Relaxed structures: R-3m Bi(01-12) on P21/c Mg3P2O8(011)

5 cells of Bi(01-12) on 2 of Mg3P2O8(011), with [4-1-3-1] along [100]; the film is strained by +4.7% and −1.0% in the plane and −0.6% along its normal. The learned potential PET-MAD placed the film on the substrate, for up to three pairs of terminations. DFT then relaxed up to 6 Å on each side of the interface, with the rest of the substrate held and the rest of the film rigid, and the same atoms of each slab alone.

The interface (Bi40Mg48O128P32), relaxed in r2SCAN+rVV10:
248
Lattice="10.14 0 0 -0.5206 11.0777 0 0 0 50.4" pbc="T T F"
O 1.07 3.239 7.585
O 6.14 3.239 7.585
Mg 4.545 2.599 8.515
Mg 9.615 2.599 8.515
O 1.568 5.566 8.541
O 6.638 5.566 8.541
P 1.59 4.057 8.771
P 6.66 4.057 8.771
O 3.035 3.645 9.162
O 8.105 3.645 9.162
O 4.354 0.876 9.323
O 9.424 0.876 9.323
Mg 0.912 6.877 9.691
Mg 5.982 6.877 9.691
O 0.615 3.669 9.934
O 5.685 3.669 9.934
O 4.203 6.221 10.377
O 9.273 6.221 10.377
O 2.358 8.016 10.411
O 7.428 8.016 10.411
O -0.215 8.538 10.379
O 4.855 8.538 10.379
P 4.372 0.793 10.836
P 9.441 0.793 10.836
Mg 4.024 4.168 10.938
Mg 9.094 4.168 10.938
P 3.751 7.594 10.903
P 8.821 7.594 10.903
Mg 1.254 9.693 11.105
Mg 6.324 9.693 11.105
O 0.721 0.405 11.326
O 5.791 0.405 11.326
O 2.827 10.844 11.386
O 7.897 10.844 11.386
O 3.885 2.12 11.509
O 8.955 2.12 11.509
O 2.429 4.826 12.062
O 7.499 4.826 12.062
Mg 2.187 1.356 12.274
Mg 7.257 1.356 12.274
O 3.72 7.566 12.445
O 8.79 7.566 12.445
O -0.015 4.789 12.738
O 5.055 4.789 12.738
O 1.087 9.29 13.046
O 6.157 9.29 13.046
P 1.406 4.385 13.123
P 6.476 4.385 13.123
O 1.443 2.858 13.311
O 6.513 2.858 13.311
Mg 3.578 5.827 13.492
Mg 8.648 5.827 13.492
Mg 4.47 8.615 13.914
Mg 9.54 8.615 13.914
O 2.077 0.481 14.11
O 7.147 0.481 14.11
P 1.579 10.037 14.309
P 6.649 10.037 14.309
O 1.91 5.089 14.411
O 6.98 5.089 14.411
O 2.994 9.629 14.707
O 8.064 9.629 14.707
O 4.352 6.915 14.937
O 9.422 6.915 14.937
Mg 1.313 1.979 15.101
Mg 6.383 1.979 15.101
O 0.553 9.618 15.371
O 5.623 9.618 15.371
O 4.706 1.15 15.888
O 9.776 1.15 15.888
O 2.789 2.85 16.049
O 7.859 2.85 16.049
O 0.16 3.511 15.985
O 5.229 3.511 15.985
P 4.203 2.486 16.487
P 9.273 2.486 16.487
Mg 1.754 4.662 16.478
Mg 6.824 4.662 16.478
P 4.375 6.837 16.47
P 9.445 6.837 16.47
Mg 4.029 10.2 16.478
Mg 9.099 10.2 16.478
O 0.719 6.473 16.908
O 5.789 6.473 16.908
O 3.349 5.812 16.972
O 8.419 5.812 16.972
O 3.872 8.174 17.068
O 8.942 8.174 17.068
O 2.434 10.783 17.586
O 7.504 10.783 17.586
Mg 2.195 7.344 17.856
Mg 7.265 7.344 17.856
O 4.227 2.408 18.02
O 9.297 2.408 18.02
O -0.007 10.772 18.25
O 5.064 10.772 18.25
O 1.598 4.234 18.546
O 6.668 4.234 18.546
P 1.408 10.364 18.647
P 6.478 10.364 18.647
O 1.431 8.842 18.847
O 6.501 8.842 18.847
Mg 4.109 0.708 19.043
Mg 9.179 0.708 19.043
Mg -0.08 3.515 19.435
Mg 4.99 3.515 19.435
O 2.077 6.459 19.632
O 7.147 6.459 19.632
P 2.1 4.937 19.831
P 7.17 4.937 19.831
O 1.91 11.067 19.933
O 6.98 11.067 19.933
O 3.515 4.529 20.228
O 8.585 4.529 20.228
O 4.872 1.815 20.458
O 9.942 1.815 20.458
Mg 1.313 7.957 20.622
Mg 6.383 7.957 20.622
O 1.074 4.517 20.892
O 6.144 4.517 20.892
O 4.706 7.127 21.41
O 9.776 7.127 21.41
O 0.16 9.489 21.507
O 5.229 9.489 21.507
O 2.789 8.828 21.57
O 7.859 8.828 21.57
P 4.895 1.736 21.991
P 9.965 1.736 21.991
Mg 4.549 5.1 22
Mg 9.619 5.1 22
P 4.203 8.464 22.009
P 9.273 8.464 22.009
Mg 1.754 10.639 22
Mg 6.824 10.639 22
O 1.24 1.373 22.43
O 6.31 1.373 22.43
O 3.869 0.712 22.493
O 8.939 0.712 22.493
O 4.393 3.073 22.59
O 9.463 3.073 22.59
O 2.955 5.683 23.108
O 8.025 5.683 23.108
Mg 2.716 2.244 23.377
Mg 7.786 2.244 23.377
O 4.227 8.386 23.542
O 9.297 8.386 23.542
O 0.514 5.672 23.772
O 5.584 5.672 23.772
O 1.598 10.211 24.067
O 6.668 10.211 24.067
P 1.929 5.264 24.169
P 6.999 5.264 24.169
O 1.952 3.742 24.368
O 7.022 3.742 24.368
Mg 4.109 6.686 24.565
Mg 9.179 6.686 24.565
Mg -0.071 9.468 24.987
Mg 4.997 9.469 24.989
O 2.585 1.363 25.169
O 7.651 1.363 25.171
O 2.422 6.012 25.434
O 7.49 6.011 25.435
P 2.1 10.914 25.357
P 7.169 10.914 25.358
O 3.522 10.506 25.742
O 8.591 10.506 25.74
O -0.214 7.732 26.045
O 4.852 7.734 26.048
Mg 1.856 2.87 26.204
Mg 6.92 2.871 26.207
O 1.075 10.469 26.416
O 6.146 10.467 26.421
O 0.152 2.113 26.966
O 5.22 2.106 26.966
O 0.683 4.469 27.061
O 5.753 4.458 27.085
O 3.312 3.82 27.155
O 8.382 3.824 27.154
Mg 2.256 5.61 27.378
Mg 7.321 5.612 27.381
Mg 0 0.059 27.516
Mg 5.059 0.063 27.53
P 4.732 3.431 27.641
P 9.807 3.446 27.628
P -0.241 7.706 27.588
P 4.825 7.706 27.591
O 3.734 6.746 28.116
O 8.799 6.756 28.113
O 1.153 7.287 28.085
O 6.224 7.294 28.086
O 4.371 9.075 28.128
O 9.445 9.08 28.114
O 3.41 0.586 28.516
O 8.475 0.609 28.497
Mg 7.68 8.399 28.832
Mg 2.614 8.366 28.869
O 9.847 3.381 29.141
O 4.757 3.356 29.151
O 0.988 0.575 29.27
O 6.054 0.586 29.294
P 7.508 0.206 29.64
P 2.437 0.179 29.652
O 1.953 9.755 29.924
O 7.057 9.787 29.929
Mg 9.686 1.675 29.981
Mg 4.596 1.675 30.062
O 8.021 1.055 30.824
O 2.924 0.996 30.857
Bi 8.898 4.567 33.098
Bi 2.703 6.825 33.067
Bi 0.933 0.179 33.187
Bi 4.961 2.417 33.19
Bi 1.926 3.024 33.25
Bi 5.896 5.256 33.231
Bi -0.31 7.437 33.201
Bi 6.603 9.032 33.165
Bi 3.594 9.699 33.243
Bi 8.051 0.807 33.461
Bi 8.946 4.162 36.205
Bi 2.771 6.375 36.166
Bi 6.704 8.583 36.208
Bi 0.487 10.784 36.244
Bi 4.989 1.909 36.287
Bi 1.829 3.49 36.287
Bi 5.782 5.685 36.293
Bi 9.719 7.879 36.277
Bi 3.502 10.098 36.317
Bi 8.002 1.29 36.494
Bi 8.135 0.688 39.698
Bi 4.937 2.213 39.69
Bi 1.947 2.904 39.698
Bi 8.889 4.428 39.69
Bi 5.899 5.119 39.698
Bi 2.701 6.644 39.69
Bi -0.289 7.335 39.698
Bi 6.652 8.859 39.69
Bi 3.662 9.55 39.698
Bi 0.464 11.075 39.69
Bi 5.028 1.816 42.733
Bi 8.98 4.032 42.733
Bi 2.792 6.247 42.733
Bi 6.743 8.463 42.733
Bi 0.555 10.678 42.733
Bi 8.008 1.166 42.753
Bi 1.82 3.381 42.753
Bi 5.772 5.597 42.753
Bi 9.724 7.813 42.753
Bi 3.536 10.028 42.753

The strained slab of R-3m Bi(01-12) alone (Bi40), relaxed in r2SCAN+rVV10:
40
Lattice="10.14 0 0 -0.5206 11.0777 0 0 0 23.04" pbc="T T F"
Bi 1.034 0.222 6.789
Bi 8.163 0.861 6.771
Bi 4.986 2.438 6.789
Bi 1.975 3.076 6.771
Bi 8.938 4.653 6.789
Bi 5.927 5.292 6.771
Bi 2.75 6.869 6.789
Bi -0.261 7.507 6.771
Bi 6.702 9.084 6.789
Bi 3.691 9.723 6.771
Bi 8.08 1.323 9.84
Bi 5.062 1.999 9.848
Bi 1.892 3.539 9.84
Bi 9.014 4.215 9.848
Bi 5.844 5.755 9.84
Bi 2.826 6.43 9.848
Bi -0.344 7.97 9.84
Bi 6.778 8.646 9.848
Bi 3.607 10.186 9.84
Bi 0.59 10.861 9.848
Bi 1.089 0.427 13.242
Bi 5.04 2.642 13.242
Bi 8.992 4.858 13.242
Bi 2.804 7.073 13.242
Bi 6.756 9.289 13.242
Bi 8.238 1.118 13.251
Bi 2.05 3.333 13.251
Bi 6.002 5.549 13.251
Bi -0.186 7.764 13.251
Bi 3.766 9.98 13.251
Bi 1.179 0.03 16.286
Bi 8.112 1.596 16.306
Bi 5.131 2.246 16.286
Bi 1.923 3.811 16.306
Bi 9.083 4.461 16.286
Bi 5.875 6.027 16.306
Bi 2.895 6.677 16.286
Bi -0.313 8.242 16.306
Bi 6.847 8.892 16.286
Bi 3.639 10.458 16.306
